Relaxed surfaces of Ti4C3Al (P63/mmc)

Miller indices refer to the conventional cell with roughly a = 3.1 Å, c = 23.6 Å. A slab's termination, or an adsorbate's site, needn't be the most stable one. Unless it was free, the lattice is the bulk crystal's, which may come from another functional.

A (0001) slab (2 Al, 6 C and 8 Ti atoms), relaxed in r2SCAN with the first 9 atoms held:
16
Lattice="3.0732 0 0 -1.5366 2.6615 0 0 0 35.9829" pbc="T T F"
Ti 1.537 0.887 12.155
C 0 1.774 13.503
Ti 0 0 14.562
Al 1.537 0.887 16.848
Ti 0 0 19.135
C 0 1.774 20.194
Ti 1.537 0.887 21.541
C 0 0 22.741
Ti 0 1.774 23.94
Ti 0 0 7.372
C 1.537 0.887 8.38
Ti 0 1.774 9.765
C 0 0 10.954
C 1.537 0.887 25.278
Ti 0 0 26.351
Al 0 1.774 28.584

A (10-10) slab (8 Al, 24 C and 32 Ti atoms), relaxed in r2SCAN:
64
Lattice="3.0732 0 0 0 23.5693 0 0 0 29.7818" pbc="T T F"
Al 0 17.677 7.843
Ti 1.537 15.377 8.438
Ti 1.537 19.977 8.438
C 0 14.275 9.145
C 0 21.079 9.145
Ti 1.537 13.039 10.183
Al 1.537 17.677 10.2
Ti 1.537 22.315 10.183
C 0 0.007 10.894
C 0 11.778 10.894
Ti 0 15.425 10.961
Ti 0 19.928 10.961
Ti 1.537 1.143 11.85
Ti 1.537 10.642 11.85
C 1.537 14.318 11.847
C 1.537 21.036 11.847
C 0 2.537 12.61
C 0 9.248 12.61
Ti 0 13.029 12.734
Ti 0 22.325 12.734
Al 0 17.677 12.779
Ti 1.537 3.573 13.469
Ti 1.537 8.211 13.469
C 1.537 11.789 13.571
Ti 1.537 15.403 13.624
Ti 1.537 19.951 13.624
C 1.537 23.565 13.571
Ti 0 1.204 14.432
Ti 0 10.581 14.432
Al 0 5.892 14.464
C 0 14.333 14.498
C 0 21.021 14.498
C 1.537 2.548 15.284
C 1.537 9.236 15.284
Al 1.537 17.677 15.318
Ti 1.537 12.988 15.35
Ti 1.537 22.366 15.35
C 0 0.005 16.21
Ti 0 3.619 16.158
Ti 0 8.166 16.158
C 0 11.78 16.21
Ti 0 15.358 16.312
Ti 0 19.996 16.312
Ti 1.537 1.244 17.048
Al 1.537 5.892 17.003
Ti 1.537 10.541 17.048
C 1.537 14.322 17.172
C 1.537 21.032 17.172
C 0 2.533 17.935
C 0 9.251 17.935
Ti 0 12.927 17.932
Ti 0 22.427 17.932
Ti 1.537 3.641 18.821
Ti 1.537 8.144 18.821
C 1.537 11.792 18.887
C 1.537 23.562 18.887
Ti 0 1.255 19.599
Al 0 5.892 19.582
Ti 0 10.53 19.599
C 1.537 2.49 20.636
C 1.537 9.294 20.636
Ti 0 3.592 21.344
Ti 0 8.192 21.344
Al 1.537 5.892 21.939

A (10-11) slab (8 Al, 24 C and 32 Ti atoms), relaxed in r2SCAN with the first 38 atoms held:
64
Lattice="3.0732 0 0 1.5366 23.7191 0 0 0 29.8707" pbc="T T F"
C 3.073 11.113 11.722
Ti 1.537 21.731 12.028
Ti 3.073 14.696 12.126
C 3.073 1.735 12.448
Ti 1.537 9.822 12.469
Ti 3.073 19.24 12.639
C 1.537 13.544 12.889
C 3.073 22.823 13.044
C 3.073 8.383 13.199
Ti 1.537 2.687 13.449
Ti 3.073 12.106 13.619
C 1.537 20.193 13.64
Ti 1.537 7.231 13.962
Ti 3.073 0.196 14.06
Al 3.073 16.769 14.146
C 1.537 10.814 14.366
Al 3.073 4.86 14.587
Ti 3.073 21.432 14.673
Ti 1.537 14.397 14.771
C 1.537 1.436 15.093
Ti 3.073 9.523 15.113
Ti 1.537 18.941 15.284
C 3.073 13.246 15.534
C 1.537 22.525 15.689
C 1.537 8.084 15.844
Ti 3.073 2.389 16.093
Ti 1.537 11.807 16.264
C 3.073 19.894 16.284
Ti 3.073 6.933 16.606
Ti 3.073 23.617 16.705
Al 1.537 16.47 16.791
C 3.073 10.516 17.011
Al 1.537 4.561 17.231
Ti 1.537 21.134 17.317
Ti 3.073 14.099 17.416
C 3.073 1.137 17.738
Ti 1.537 9.224 17.758
C 1.537 12.947 18.178
Ti 3.073 19.819 7.653
C 1.537 20.893 8.295
Al 3.073 17.299 9.094
Ti 3.073 22.011 9.518
Ti 1.537 14.955 9.601
Ti 1.537 19.529 10.019
C 3.073 13.779 10.194
C 1.537 23.182 10.379
C 3.073 20.545 11.02
Ti 1.537 12.438 11.107
Ti 1.537 0.48 11.491
Al 1.537 17.065 11.54
C 3.073 22.174 18.383
C 3.073 7.836 18.488
Ti 1.537 2.12 18.745
Ti 3.073 11.509 18.831
Ti 1.537 6.636 19.247
Ti 1.537 23.369 19.234
Al 3.073 4.295 19.747
C 1.537 10.274 19.686
Ti 3.073 8.94 20.274
C 1.537 0.765 20.411
Ti 3.073 1.791 21.235
C 1.537 7.587 21.175
Ti 3.073 6.405 21.748
Al 1.537 4.031 22.079

A (10-12) slab (8 Al, 24 C and 32 Ti atoms), relaxed in r2SCAN:
64
Lattice="3.0732 0 0 0 24.1629 0 0 0 29.2692" pbc="T T F"
Ti 0 19.219 7.699
C 1.537 20.202 8.457
Al 0 16.659 8.904
Ti 1.537 14.333 9.107
C 0 13.104 9.561
Ti 0 21.203 9.772
Ti 1.537 18.721 10.077
Ti 1.537 11.667 10.293
C 0 10.282 10.715
C 1.537 22.285 10.702
C 0 19.627 11.166
Al 1.537 16.191 11.327
Ti 1.537 8.973 11.411
Ti 0 13.816 11.585
C 0 7.459 11.865
Ti 0 23.212 11.867
C 1.537 12.546 12.192
Ti 1.537 20.706 12.282
Ti 1.537 6.273 12.494
Ti 0 18.211 12.698
Ti 0 11.104 12.784
C 1.537 0.237 12.871
Al 0 3.86 13.042
C 1.537 9.726 13.341
C 0 21.765 13.34
C 1.537 19.092 13.759
Ti 0 1.143 13.879
Ti 0 8.371 13.932
Al 0 15.649 13.917
Ti 1.537 13.22 14.148
Ti 1.537 22.794 14.412
C 1.537 6.892 14.484
C 0 11.994 14.785
Ti 0 20.255 14.857
Ti 0 5.666 15.122
Ti 1.537 10.516 15.337
Al 1.537 3.237 15.352
Ti 1.537 17.743 15.39
C 0 23.957 15.51
C 0 9.16 15.929
C 1.537 21.284 15.929
Al 1.537 15.026 16.227
C 0 18.649 16.398
Ti 1.537 7.782 16.485
Ti 1.537 0.675 16.572
Ti 0 12.613 16.775
Ti 0 22.343 16.987
C 0 6.34 17.077
C 1.537 11.427 17.404
Ti 1.537 19.837 17.402
Ti 1.537 5.07 17.685
Al 0 2.695 17.942
Ti 0 9.913 17.858
C 1.537 23.422 18.103
C 1.537 8.604 18.554
C 0 20.764 18.567
Ti 0 7.219 18.977
Ti 0 0.165 19.193
Ti 1.537 21.846 19.497
C 1.537 5.782 19.708
Ti 0 4.553 20.162
Al 1.537 2.227 20.366
C 0 22.847 20.812
Ti 1.537 23.83 21.57
